Relaxed structures from a DFT study of BHBr2 adsorbed on W(110)

They can include metastable forms and reference structures, such as a clean host or a free molecule. Learned potentials proposed many of the starting structures, and made any amorphous part.

A slab (BBr2HW64), relaxed in rev-vdW-DF2 with the first 32 atoms held:
68
Lattice="10.9878 0 0 -3.6626 10.3594 0 0 0 22.5" pbc="T T F"
W 0 0 6
W 2.747 0 6
W 5.494 0 6
W 8.241 0 6
W -0.916 2.59 6
W 1.831 2.59 6
W 4.578 2.59 6
W 7.325 2.59 6
W -1.831 5.18 6
W 0.916 5.18 6
W 3.663 5.18 6
W 6.41 5.18 6
W -2.747 7.769 6
W 0 7.769 6
W 2.747 7.769 6
W 5.494 7.769 6
W 0.916 1.295 8.243
W 3.663 1.295 8.243
W 6.41 1.295 8.243
W 9.156 1.295 8.243
W 0 3.885 8.243
W 2.747 3.885 8.243
W 5.494 3.885 8.243
W 8.241 3.885 8.243
W -0.916 6.475 8.243
W 1.831 6.475 8.243
W 4.578 6.475 8.243
W 7.325 6.475 8.243
W -1.831 9.064 8.243
W 0.916 9.064 8.243
W 3.663 9.064 8.243
W 6.41 9.064 8.243
W 5.485 0.008 10.494
W 8.241 0 10.483
W 10.985 0.002 10.492
W -0.916 2.591 10.483
W 1.838 2.579 10.491
W 4.57 2.596 10.498
W 7.315 2.596 10.494
W -1.826 5.177 10.486
W 0.922 5.176 10.485
W 3.676 5.178 10.491
W 6.417 5.18 10.484
W -2.746 7.769 10.497
W 0.005 7.766 10.487
W 2.746 7.77 10.483
W 5.491 7.771 10.492
W -0.913 10.352 10.484
W 0.889 1.286 12.64
W 6.44 1.274 12.635
W 8.267 3.889 12.65
W 4.578 6.503 12.641
W 7.336 6.483 12.641
W 0.921 9.039 12.65
W -1.835 9.053 12.641
W 3.666 1.261 12.733
W 9.155 1.295 12.657
W -0.008 3.885 12.661
W 2.698 3.92 12.679
W 5.528 3.893 12.733
W -0.907 6.469 12.658
W 1.829 6.483 12.661
W 3.663 9.066 12.657
W 6.409 9.066 12.664
B 3.895 3.074 14.409
H 2.86 3.806 14.621
Br 3.509 1.288 15.411
Br 5.451 4.035 15.41

A slab (BBr2HW64), relaxed in rev-vdW-DF2 with the first 32 atoms held:
68
Lattice="10.9878 0 0 -3.6626 10.3594 0 0 0 22.5" pbc="T T F"
W 0 0 6
W 2.747 0 6
W 5.494 0 6
W 8.241 0 6
W -0.916 2.59 6
W 1.831 2.59 6
W 4.578 2.59 6
W 7.325 2.59 6
W -1.831 5.18 6
W 0.916 5.18 6
W 3.663 5.18 6
W 6.41 5.18 6
W -2.747 7.769 6
W 0 7.769 6
W 2.747 7.769 6
W 5.494 7.769 6
W 0.916 1.295 8.243
W 3.663 1.295 8.243
W 6.41 1.295 8.243
W 9.156 1.295 8.243
W 0 3.885 8.243
W 2.747 3.885 8.243
W 5.494 3.885 8.243
W 8.241 3.885 8.243
W -0.916 6.475 8.243
W 1.831 6.475 8.243
W 4.578 6.475 8.243
W 7.325 6.475 8.243
W -1.831 9.064 8.243
W 0.916 9.064 8.243
W 3.663 9.064 8.243
W 6.41 9.064 8.243
W 2.736 0.01 10.494
W 8.242 0 10.491
W -0.906 2.588 10.489
W 1.836 2.604 10.469
W 4.582 2.587 10.494
W 7.331 2.588 10.494
W 0.913 5.185 10.484
W 3.659 5.183 10.488
W 6.398 5.173 10.47
W 9.149 5.185 10.488
W -2.74 7.773 10.51
W -0.003 7.781 10.494
W 2.75 7.768 10.486
W 5.492 7.762 10.484
W -3.659 10.357 10.501
W 1.828 10.356 10.489
W 3.663 1.291 12.645
W -0.002 3.867 12.64
W 2.743 3.88 12.647
W 5.487 3.892 12.646
W 8.243 3.871 12.647
W 1.866 6.477 12.646
W 0.909 1.319 12.68
W 6.403 1.294 12.669
W 9.108 1.329 12.663
W -0.861 6.455 12.7
W 4.574 6.482 12.655
W 7.307 6.472 12.689
W -1.788 9.046 12.735
W 0.92 9.074 12.653
W 3.665 9.074 12.659
W 6.344 9.101 12.671
B -2.289 7.138 14.253
H 7.511 6.851 14.614
Br -3.159 10.119 14.796
Br -0.948 6.638 15.634
